Relaxed structures from a DFT study of Ag on Zn's site at the coherent twin boundary on (111) in ZnTe (F-43m)

They can include metastable forms and reference structures, such as a clean host or a free molecule. Learned potentials proposed many of the starting structures, and made any amorphous part.

A guest at one site (AgTe120Zn119, charge -1), relaxed in r2SCAN:
240
Lattice="12.9704 -7.4884 0 0 14.9769 0 0 0 35.3345" pbc="T T T"
Zn 0.002 0.001 0.004
Zn 4.323 0.001 0.004
Zn 2.162 3.743 0.004
Te 6.475 -3.739 2.63
Te 10.789 -3.733 2.603
Te 0.01 0.006 2.636
Te 4.314 0.006 2.636
Te 8.638 0.006 2.63
Te 2.162 3.733 2.636
Te 10.819 3.749 2.63
Te 6.506 3.756 2.603
Te 0 7.477 2.63
Te 4.324 7.477 2.63
Te 8.657 7.494 2.63
Te 2.162 11.209 2.603
Zn 8.641 -4.983 3.514
Zn 12.941 -4.975 3.528
Zn 6.471 -1.24 3.527
Zn 10.798 -1.247 3.514
Zn 4.353 2.513 3.528
Zn 8.654 2.505 3.514
Zn 2.162 6.223 3.527
Zn 6.497 6.241 3.514
Zn 10.824 6.249 3.527
Zn 0.005 9.974 3.514
Zn 4.319 9.974 3.514
Zn 2.162 13.695 3.528
Te 12.899 -4.951 6.127
Te 4.395 2.538 6.127
Te 2.162 13.646 6.127
Te 6.468 -1.238 6.168
Te 10.785 -1.232 6.155
Te 8.674 2.509 6.155
Te 12.968 2.467 6.155
Te 2.162 6.22 6.168
Te 6.51 6.257 6.155
Te 10.827 6.251 6.168
Te 4.326 9.956 6.155
Te 8.621 9.997 6.155
Zn 10.803 -6.206 7.021
Zn 8.628 -2.485 7.035
Zn 12.938 -2.509 7.022
Zn 10.809 1.248 7.042
Zn 6.491 1.283 7.022
Zn 4.356 4.98 7.022
Zn 8.666 5.003 7.035
Zn 2.162 8.715 7.035
Zn 6.485 8.736 7.042
Zn 0.028 12.459 7.022
Zn 4.297 12.459 7.022
Ag 2.162 1.248 7.065
Te 10.817 -6.233 9.696
Te 8.645 -2.495 9.701
Te 12.969 -2.507 9.696
Te 10.809 1.248 9.705
Te 6.477 1.255 9.696
Te 4.326 4.981 9.696
Te 8.649 4.994 9.701
Te 2.162 8.734 9.701
Te 6.485 8.737 9.705
Te 0.01 12.484 9.696
Te 4.313 12.485 9.696
Te 2.162 1.248 9.812
Zn 8.657 -4.996 10.576
Zn 10.817 -1.255 10.576
Zn 2.162 -1.228 10.615
Zn 6.476 -1.243 10.568
Zn 0.017 2.486 10.615
Zn 4.306 2.486 10.615
Zn 8.637 2.492 10.576
Zn 2.162 6.23 10.568
Zn 6.477 6.234 10.576
Zn 10.817 6.246 10.568
Zn 0.001 9.995 10.576
Zn 4.322 9.995 10.576
Te 8.645 -4.989 13.235
Te 6.481 -1.246 13.229
Te 10.805 -1.248 13.235
Te 8.649 2.5 13.235
Te 2.162 6.235 13.229
Te 6.489 6.24 13.235
Te 10.813 6.243 13.229
Te 0.002 9.981 13.235
Te 4.321 9.981 13.235
Te 12.955 -4.984 13.27
Te 4.339 2.505 13.27
Te 2.162 13.711 13.27
Zn 6.481 -3.742 14.106
Zn 10.799 -3.739 14.13
Zn 0.002 0.001 14.119
Zn 4.321 0.001 14.118
Zn 8.643 0.002 14.106
Zn 2.162 3.741 14.118
Zn 6.495 3.75 14.13
Zn 10.813 3.747 14.106
Zn 0 7.484 14.106
Zn 4.323 7.484 14.106
Zn 8.651 7.49 14.106
Zn 2.162 11.221 14.13
Te 6.483 -3.743 16.764
Te 10.801 -3.74 16.782
Te 4.325 -0.001 16.776
Te 8.645 0.001 16.764
Te 2.162 3.746 16.776
Te 6.493 3.748 16.782
Te 10.811 3.745 16.764
Te 0 7.486 16.764
Te 4.324 7.486 16.764
Te 8.649 7.49 16.764
Te 12.969 7.487 16.776
Te 2.162 11.224 16.782
Zn 10.808 -6.24 17.649
Zn 4.323 -2.498 17.649
Zn 2.162 1.248 17.648
Zn 6.486 1.249 17.649
Zn 10.809 1.248 17.642
Zn -0.001 4.993 17.649
Zn 4.325 4.993 17.649
Zn 6.485 8.736 17.642
Zn 0 12.479 17.649
Zn 8.64 -2.492 17.651
Zn 8.654 4.996 17.651
Zn 2.162 8.728 17.651
Te 10.808 -6.24 20.302
Te 4.324 -2.497 20.302
Te 8.644 -2.494 20.303
Te 2.162 1.248 20.302
Te 6.486 1.248 20.302
Te 10.809 1.248 20.296
Te -0.001 4.993 20.302
Te 4.324 4.993 20.302
Te 8.65 4.994 20.303
Te 2.162 8.733 20.303
Te 6.485 8.736 20.296
Te 0 12.48 20.302
Zn 8.646 -4.992 21.18
Zn 2.162 -1.249 21.18
Zn 6.483 -1.247 21.184
Zn 10.807 -1.247 21.18
Zn 0 2.496 21.18
Zn 4.324 2.496 21.18
Zn 8.649 2.497 21.18
Zn 2.162 6.238 21.184
Zn 6.487 6.241 21.18
Zn 10.811 6.241 21.184
Zn 0 9.983 21.18
Zn 4.324 9.983 21.18
Te 8.647 -4.992 23.829
Te 2.162 -1.249 23.829
Te 6.485 -1.248 23.832
Te 10.808 -1.248 23.829
Te 0 2.496 23.829
Te 4.324 2.496 23.829
Te 8.648 2.496 23.829
Te 2.162 6.24 23.832
Te 6.486 6.241 23.829
Te 10.809 6.241 23.832
Te 0 9.984 23.829
Te 4.324 9.984 23.829
Zn 6.485 -3.745 24.718
Zn 10.808 -3.744 24.718
Zn 0.001 0.001 24.718
Zn 4.322 0.001 24.718
Zn 8.647 0.001 24.718
Zn 2.162 3.743 24.718
Zn 6.486 3.744 24.718
Zn 10.809 3.744 24.718
Zn -0.001 7.488 24.718
Zn 4.324 7.488 24.718
Zn 8.647 7.489 24.718
Zn 2.162 11.232 24.718
Te 6.485 -3.745 27.373
Te 10.809 -3.744 27.374
Te 0.002 0.001 27.372
Te 4.323 0.001 27.372
Te 8.648 0 27.373
Te 2.162 3.743 27.372
Te 6.486 3.744 27.374
Te 10.809 3.744 27.373
Te 0 7.489 27.373
Te 4.324 7.489 27.373
Te 8.647 7.489 27.373
Te 2.162 11.232 27.374
Zn 8.647 -4.992 28.265
Zn 2.162 -1.248 28.265
Zn 6.484 -1.247 28.261
Zn 10.809 -1.248 28.265
Zn 0 2.496 28.265
Zn 4.324 2.496 28.265
Zn 8.648 2.496 28.265
Zn 2.162 6.239 28.261
Zn 6.486 6.241 28.265
Zn 10.81 6.241 28.261
Zn 0 9.984 28.265
Zn 4.324 9.984 28.265
Te 8.647 -4.992 30.905
Te 2.162 -1.247 30.904
Te 6.482 -1.246 30.899
Te 10.809 -1.248 30.905
Te 0.001 2.496 30.904
Te 4.323 2.496 30.904
Te 8.648 2.496 30.905
Te 2.162 6.237 30.899
Te 6.486 6.241 30.905
Te 10.812 6.242 30.899
Te 0 9.984 30.905
Te 4.324 9.984 30.905
Zn 10.81 -6.241 31.794
Zn 4.324 -2.496 31.794
Zn 8.643 -2.493 31.788
Zn 2.162 1.248 31.799
Zn 6.485 1.248 31.794
Zn 10.809 1.248 31.797
Zn 0.001 4.992 31.794
Zn 4.323 4.992 31.794
Zn 8.652 4.995 31.788
Zn 2.162 8.731 31.788
Zn 6.486 8.736 31.797
Zn 0.001 12.481 31.794
Te 10.812 -6.239 34.432
Te 4.321 -2.494 34.432
Te 8.636 -2.49 34.425
Te 2.162 1.248 34.437
Te 6.482 1.25 34.432
Te 10.809 1.248 34.437
Te 0 4.989 34.432
Te 4.324 4.989 34.432
Te 8.658 4.999 34.425
Te 2.162 8.724 34.425
Te 6.485 8.736 34.437
Te 0.003 12.483 34.432
Zn 6.48 -3.742 35.327
Zn 10.797 -3.737 35.309
Zn 8.642 0.004 35.327
Zn 10.815 3.746 35.327
Zn 6.498 3.751 35.309
Zn -0.001 7.482 35.327
Zn 4.325 7.482 35.327
Zn 8.652 7.492 35.327
Zn 2.162 11.218 35.309

A guest at one site (AgTe120Zn119, charge -1), relaxed in r2SCAN:
240
Lattice="12.9704 -7.4884 0 0 14.9769 0 0 0 35.3345" pbc="T T T"
Te 10.805 -3.741 2.623
Te 0.002 0.001 2.628
Te 4.323 0.005 2.634
Te 8.645 0.001 2.628
Te 12.965 0.001 2.623
Te 2.166 3.741 2.634
Te 6.481 3.741 2.634
Te 10.812 3.748 2.623
Te 4.323 7.486 2.628
Te 8.652 7.49 2.623
Te 2.163 11.228 2.623
Te 6.484 11.228 2.623
Zn 8.647 -4.992 3.516
Zn 12.966 -4.987 3.514
Zn 6.482 -1.254 3.515
Zn 10.806 -1.246 3.521
Zn 8.651 2.502 3.515
Zn 2.155 6.241 3.514
Zn 6.492 6.241 3.514
Zn 10.812 6.242 3.521
Zn 0 9.985 3.516
Zn 4.324 9.981 3.521
Zn 2.165 13.722 3.515
Zn 4.324 2.496 3.564
Te 12.962 -4.987 6.146
Te 6.485 -1.258 6.146
Te 8.655 2.501 6.146
Te 2.153 6.245 6.146
Te 6.494 6.245 6.146
Te 2.162 13.719 6.146
Te 8.647 -4.992 6.153
Te 10.808 -1.247 6.159
Te 4.323 2.496 6.191
Te 10.81 6.241 6.159
Te 0 9.985 6.153
Te 4.324 9.983 6.159
Zn 10.809 -6.238 7.051
Zn 4.324 -2.496 7.058
Zn 8.645 -2.497 7.051
Zn 2.138 1.235 7.063
Zn 6.509 1.235 7.063
Zn 10.809 1.251 7.051
Zn 0.001 4.992 7.058
Zn 4.323 5.02 7.063
Zn 8.647 4.992 7.058
Zn 2.16 8.735 7.051
Zn 6.488 8.735 7.051
Zn 0.002 12.48 7.051
Te 4.323 -2.478 9.707
Te 8.669 -2.514 9.702
Te 2.087 1.205 9.671
Te 6.56 1.205 9.671
Te 10.835 1.238 9.702
Te 0.016 4.983 9.707
Te 8.631 4.983 9.707
Te 12.948 4.975 9.702
Te 4.324 5.079 9.67
Te 10.782 8.726 9.702
Te 2.157 8.764 9.702
Te 6.49 8.764 9.702
Zn 8.647 -4.992 10.589
Zn 12.965 -5.024 10.567
Zn 10.826 -1.258 10.577
Zn 6.514 -1.237 10.567
Ag 4.324 2.496 10.605
Zn 8.652 2.465 10.567
Zn 10.791 6.23 10.577
Zn 2.186 6.26 10.567
Zn 6.461 6.26 10.567
Zn 0 9.984 10.589
Zn 4.323 10.005 10.577
Zn 2.132 13.74 10.567
Te 8.647 -4.992 13.24
Te 2.17 -1.243 13.229
Te 6.477 -1.243 13.229
Te 10.809 -1.248 13.232
Te 0.008 2.5 13.229
Te 8.639 2.5 13.229
Te 2.162 6.231 13.229
Te 6.485 6.231 13.229
Te 10.809 6.24 13.232
Te 0 9.984 13.24
Te 4.324 9.985 13.232
Te 4.324 2.496 13.342
Zn 6.483 -3.733 14.104
Zn 10.819 -3.749 14.104
Zn 0.007 0.004 14.098
Zn 4.323 0.021 14.141
Zn 8.64 0.004 14.098
Zn 2.18 3.733 14.141
Zn 6.467 3.734 14.141
Zn 10.798 3.74 14.104
Zn 0.009 7.481 14.104
Zn 4.323 7.48 14.098
Zn 8.638 7.481 14.104
Zn 2.163 11.244 14.104
Te 10.807 -3.741 16.765
Te 0.003 0.002 16.761
Te 4.323 -0.018 16.799
Te 8.644 0.002 16.761
Te 12.967 -0.001 16.765
Te 10.81 3.747 16.765
Te 2.147 3.753 16.799
Te 6.501 3.753 16.799
Te 4.324 7.485 16.761
Te 8.65 7.488 16.765
Te 2.164 11.23 16.765
Te 6.483 11.23 16.765
Zn 10.812 -6.239 17.637
Zn 8.644 -2.494 17.637
Zn 2.164 1.249 17.647
Zn 6.483 1.249 17.647
Zn 10.805 1.25 17.637
Zn 4.323 4.99 17.647
Zn 2.162 8.732 17.637
Zn 6.485 8.733 17.637
Zn 0.003 12.482 17.637
Zn 12.961 -2.491 17.66
Zn 8.657 4.998 17.661
Zn 4.323 12.469 17.661
Te 10.81 -6.239 20.296
Te 8.645 -2.496 20.296
Te 12.963 -2.492 20.313
Te 2.16 1.247 20.305
Te 6.487 1.247 20.305
Te 10.807 1.249 20.296
Te 4.324 4.994 20.305
Te 8.654 4.996 20.313
Te 2.161 8.735 20.296
Te 6.486 8.735 20.296
Te 0.002 12.481 20.296
Te 4.323 12.472 20.313
Zn 8.647 -4.992 21.173
Zn 2.162 -1.249 21.179
Zn 6.485 -1.249 21.179
Zn 10.802 -1.244 21.181
Zn -0.001 2.496 21.179
Zn 4.323 2.496 21.178
Zn 8.648 2.496 21.179
Zn 2.161 6.241 21.179
Zn 6.486 6.241 21.179
Zn 10.816 6.244 21.181
Zn 0 9.984 21.173
Zn 4.323 9.976 21.181
Te 8.647 -4.992 23.826
Te 2.161 -1.249 23.832
Te 6.486 -1.249 23.832
Te 10.806 -1.246 23.833
Te -0.001 2.496 23.832
Te 4.323 2.496 23.831
Te 8.648 2.496 23.832
Te 2.161 6.241 23.832
Te 6.486 6.241 23.832
Te 10.812 6.242 23.833
Te 0 9.984 23.826
Te 4.323 9.981 23.833
Zn 6.485 -3.746 24.715
Zn 10.807 -3.744 24.715
Zn 0.002 0.001 24.719
Zn 4.323 0 24.715
Zn 8.645 0.001 24.719
Zn 2.161 3.744 24.715
Zn 6.485 3.744 24.715
Zn 10.81 3.745 24.715
Zn -0.001 7.489 24.715
Zn 4.323 7.486 24.719
Zn 8.648 7.489 24.715
Zn 2.161 11.231 24.715
Te 6.485 -3.745 27.374
Te 10.808 -3.744 27.374
Te 0.001 0 27.377
Te 4.324 0 27.374
Te 8.647 0 27.377
Te 2.162 3.744 27.374
Te 6.485 3.744 27.374
Te 10.809 3.744 27.374
Te 0 7.489 27.374
Te 4.324 7.488 27.377
Te 8.647 7.489 27.374
Te 2.162 11.232 27.374
Zn 8.647 -4.992 28.262
Zn 2.163 -1.248 28.262
Zn 6.485 -1.248 28.262
Zn 10.809 -1.248 28.262
Zn 0 2.497 28.262
Zn 4.324 2.496 28.263
Zn 8.647 2.497 28.262
Zn 2.161 6.24 28.262
Zn 6.486 6.24 28.262
Zn 10.809 6.24 28.262
Zn 0 9.985 28.262
Zn 4.324 9.985 28.262
Te 8.647 -4.992 30.905
Te 2.162 -1.248 30.906
Te 6.485 -1.248 30.906
Te 10.809 -1.249 30.906
Te 0.001 2.496 30.905
Te 4.323 2.496 30.906
Te 8.646 2.496 30.905
Te 2.162 6.24 30.906
Te 6.485 6.24 30.906
Te 10.808 6.24 30.906
Te 0 9.984 30.905
Te 4.323 9.985 30.906
Zn 10.809 -6.24 31.791
Zn 4.324 -2.495 31.794
Zn 8.647 -2.496 31.791
Zn 2.162 1.248 31.794
Zn 6.485 1.248 31.794
Zn 10.808 1.248 31.791
Zn 0.001 4.992 31.794
Zn 4.324 4.992 31.794
Zn 8.646 4.992 31.794
Zn 2.162 8.736 31.791
Zn 6.485 8.736 31.791
Zn 0 12.481 31.791
Te 10.81 -6.239 34.432
Te 4.323 -2.494 34.435
Te 8.645 -2.495 34.432
Te 2.162 1.248 34.435
Te 6.485 1.248 34.435
Te 10.807 1.249 34.432
Te 0.002 4.991 34.435
Te 4.323 4.992 34.435
Te 8.645 4.991 34.435
Te 2.162 8.734 34.432
Te 6.485 8.734 34.432
Te 0.002 12.482 34.432
Zn 10.807 -3.742 35.32
Zn 0 0 35.325
Zn 4.324 0.002 35.33
Zn 8.647 0 35.325
Zn 12.968 0 35.32
Zn 2.164 3.743 35.33
Zn 6.483 3.743 35.33
Zn 10.81 3.746 35.32
Zn 4.324 7.488 35.325
Zn 8.649 7.489 35.32
Zn 2.163 11.23 35.32
Zn 6.484 11.23 35.32

A guest at one site (AgTe120Zn119, charge -1), relaxed in r2SCAN:
240
Lattice="12.9704 -7.4884 0 0 14.9769 0 0 0 35.3345" pbc="T T T"
Zn 4.324 -0.035 -0.003
Zn 2.132 3.762 -0.003
Zn 6.516 3.762 -0.003
Te 10.783 -3.732 2.626
Te 4.324 -0.086 2.595
Te 0.017 0.01 2.636
Te 8.63 0.01 2.636
Te 12.947 0.016 2.626
Te 2.087 3.787 2.595
Te 6.56 3.787 2.595
Te 10.834 3.757 2.626
Te 4.324 7.469 2.636
Te 8.671 7.504 2.626
Te 2.16 11.204 2.626
Te 6.487 11.204 2.627
Zn 8.647 -4.992 3.505
Zn 12.965 -4.96 3.488
Zn 6.461 -1.269 3.488
Zn 10.79 -1.237 3.502
Ag 4.324 2.496 3.51
Zn 8.653 2.528 3.488
Zn 2.131 6.229 3.488
Zn 6.516 6.229 3.488
Zn 10.828 6.252 3.502
Zn 0 9.985 3.505
Zn 4.324 9.963 3.502
Zn 2.187 13.708 3.488
Te 8.647 -4.992 6.158
Te 2.164 -1.239 6.152
Te 6.484 -1.239 6.152
Te 10.808 -1.248 6.157
Te 0.009 2.493 6.152
Te 8.638 2.493 6.152
Te 2.169 6.234 6.152
Te 6.478 6.234 6.152
Te 10.81 6.241 6.157
Te 0 9.985 6.158
Te 4.324 9.984 6.157
Te 4.324 2.496 6.251
Zn 10.819 -6.234 7.03
Zn 4.324 -2.488 7.029
Zn 8.636 -2.49 7.03
Zn 10.798 1.255 7.03
Zn 0.007 4.988 7.029
Zn 8.64 4.988 7.029
Zn 2.162 8.724 7.03
Zn 6.486 8.724 7.03
Zn 0.011 12.487 7.03
Zn 2.183 1.26 7.066
Zn 6.465 1.26 7.066
Zn 4.324 4.968 7.066
Te 10.808 -6.24 9.702
Te 4.323 -2.494 9.702
Te 8.647 -2.497 9.702
Te 2.15 1.241 9.735
Te 6.497 1.241 9.735
Te 10.809 1.248 9.702
Te 0.002 4.991 9.702
Te 4.324 5.005 9.735
Te 8.645 4.991 9.702
Te 2.161 8.737 9.702
Te 6.486 8.737 9.702
Te 0 12.48 9.702
Zn 8.647 -4.992 10.58
Zn 12.965 -4.991 10.595
Zn 6.487 -1.254 10.595
Zn 10.81 -1.249 10.579
Zn 4.323 2.496 10.582
Zn 8.652 2.498 10.595
Zn 2.158 6.244 10.595
Zn 6.489 6.244 10.595
Zn 10.807 6.239 10.579
Zn 0 9.984 10.58
Zn 4.323 9.986 10.579
Zn 2.16 13.723 10.595
Te 8.647 -4.992 13.236
Te 12.967 -4.989 13.247
Te 6.485 -1.253 13.247
Te 10.807 -1.247 13.236
Te 4.324 2.496 13.243
Te 8.651 2.499 13.247
Te 2.157 6.242 13.247
Te 6.49 6.242 13.247
Te 10.81 6.241 13.236
Te 0 9.985 13.236
Te 4.324 9.983 13.236
Te 2.163 13.724 13.247
Zn 10.805 -3.742 14.119
Zn 0 0 14.116
Zn 4.324 0.001 14.119
Zn 8.647 0 14.116
Zn 12.966 0.002 14.119
Zn 2.163 3.744 14.119
Zn 6.484 3.744 14.119
Zn 10.812 3.747 14.119
Zn 4.324 7.488 14.116
Zn 8.651 7.49 14.119
Zn 2.162 11.228 14.119
Zn 6.485 11.228 14.119
Te 10.807 -3.743 16.771
Te 0 0 16.77
Te 4.324 -0.001 16.772
Te 8.647 0 16.77
Te 12.969 0.001 16.771
Te 2.161 3.744 16.772
Te 6.486 3.744 16.772
Te 10.811 3.745 16.771
Te 4.324 7.488 16.77
Te 8.649 7.489 16.771
Te 2.162 11.23 16.771
Te 6.485 11.23 16.771
Zn 4.324 -2.497 17.65
Zn -0.001 4.993 17.65
Zn 8.648 4.993 17.65
Zn 10.81 -6.24 17.652
Zn 8.646 -2.496 17.652
Zn 2.162 1.248 17.651
Zn 6.485 1.248 17.651
Zn 10.807 1.249 17.652
Zn 4.324 4.992 17.651
Zn 2.162 8.735 17.652
Zn 6.485 8.735 17.652
Zn 0.002 12.481 17.652
Te 10.809 -6.24 20.3
Te 4.324 -2.497 20.299
Te 8.647 -2.496 20.3
Te 2.162 1.248 20.3
Te 6.486 1.248 20.3
Te 10.808 1.248 20.3
Te 0 4.993 20.299
Te 4.324 4.992 20.3
Te 8.648 4.993 20.299
Te 2.162 8.736 20.3
Te 6.485 8.736 20.3
Te 0.001 12.481 20.3
Zn 8.647 -4.992 21.183
Zn 2.163 -1.248 21.183
Zn 6.484 -1.248 21.183
Zn 10.809 -1.248 21.183
Zn 0 2.497 21.183
Zn 4.324 2.496 21.183
Zn 8.647 2.497 21.183
Zn 2.161 6.24 21.183
Zn 6.486 6.24 21.183
Zn 10.809 6.24 21.183
Zn 0 9.985 21.183
Zn 4.324 9.984 21.183
Te 8.647 -4.992 23.828
Te 2.163 -1.249 23.827
Te 6.484 -1.249 23.827
Te 10.809 -1.248 23.828
Te 0 2.497 23.827
Te 4.324 2.496 23.828
Te 8.647 2.497 23.827
Te 2.161 6.24 23.827
Te 6.486 6.24 23.827
Te 10.809 6.24 23.828
Te 0 9.985 23.828
Te 4.324 9.985 23.828
Zn 6.486 -3.745 24.721
Zn 10.808 -3.744 24.721
Zn 0.001 0.001 24.716
Zn 4.324 0 24.721
Zn 8.646 0.001 24.716
Zn 2.162 3.744 24.721
Zn 6.485 3.744 24.721
Zn 10.809 3.744 24.721
Zn 0 7.489 24.721
Zn 4.324 7.487 24.716
Zn 8.647 7.489 24.721
Zn 2.162 11.232 24.721
Te 6.486 -3.745 27.372
Te 10.808 -3.744 27.372
Te 0.004 0.002 27.366
Te 4.324 0.001 27.372
Te 8.644 0.002 27.366
Te 2.163 3.744 27.372
Te 6.485 3.744 27.372
Te 10.809 3.744 27.372
Te 0 7.489 27.372
Te 4.324 7.485 27.366
Te 8.648 7.489 27.372
Te 2.162 11.232 27.372
Zn 8.647 -4.992 28.269
Zn 2.162 -1.247 28.266
Zn 6.485 -1.247 28.266
Zn 10.804 -1.245 28.26
Zn 0.001 2.496 28.266
Zn 4.324 2.496 28.271
Zn 8.647 2.496 28.266
Zn 2.163 6.24 28.266
Zn 6.485 6.24 28.266
Zn 10.814 6.243 28.26
Zn 0 9.985 28.269
Zn 4.324 9.979 28.26
Te 8.647 -4.992 30.907
Te 2.165 -1.246 30.901
Te 6.482 -1.246 30.901
Te 10.797 -1.241 30.895
Te 0.003 2.498 30.901
Te 4.324 2.496 30.907
Te 8.644 2.498 30.901
Te 2.162 6.237 30.901
Te 6.485 6.237 30.901
Te 10.82 6.247 30.895
Te 0 9.985 30.907
Te 4.324 9.971 30.895
Zn 10.814 -6.236 31.796
Zn 8.641 -2.494 31.796
Zn 12.958 -2.489 31.777
Zn 2.163 1.249 31.808
Zn 6.484 1.249 31.808
Zn 10.804 1.252 31.796
Zn 4.324 4.991 31.808
Zn 8.66 5 31.778
Zn 2.161 8.73 31.796
Zn 6.487 8.73 31.796
Zn 0.006 12.483 31.796
Zn 4.324 12.466 31.777
Te 10.818 -6.234 34.434
Te 8.637 -2.491 34.434
Te 12.95 -2.484 34.406
Te 2.172 1.254 34.44
Te 6.476 1.254 34.44
Te 10.8 1.254 34.434
Te 4.324 4.981 34.44
Te 8.668 5.004 34.406
Te 2.161 8.726 34.434
Te 6.486 8.726 34.434
Te 0.01 12.486 34.434
Te 4.324 12.457 34.406
Zn 10.803 -3.735 35.319
Zn 0.015 0.008 35.33
Zn 8.633 0.008 35.33
Zn 12.959 0.001 35.319
Zn 10.815 3.754 35.319
Zn 4.324 7.472 35.33
Zn 8.659 7.489 35.319
Zn 2.167 11.223 35.319
Zn 6.48 11.223 35.319
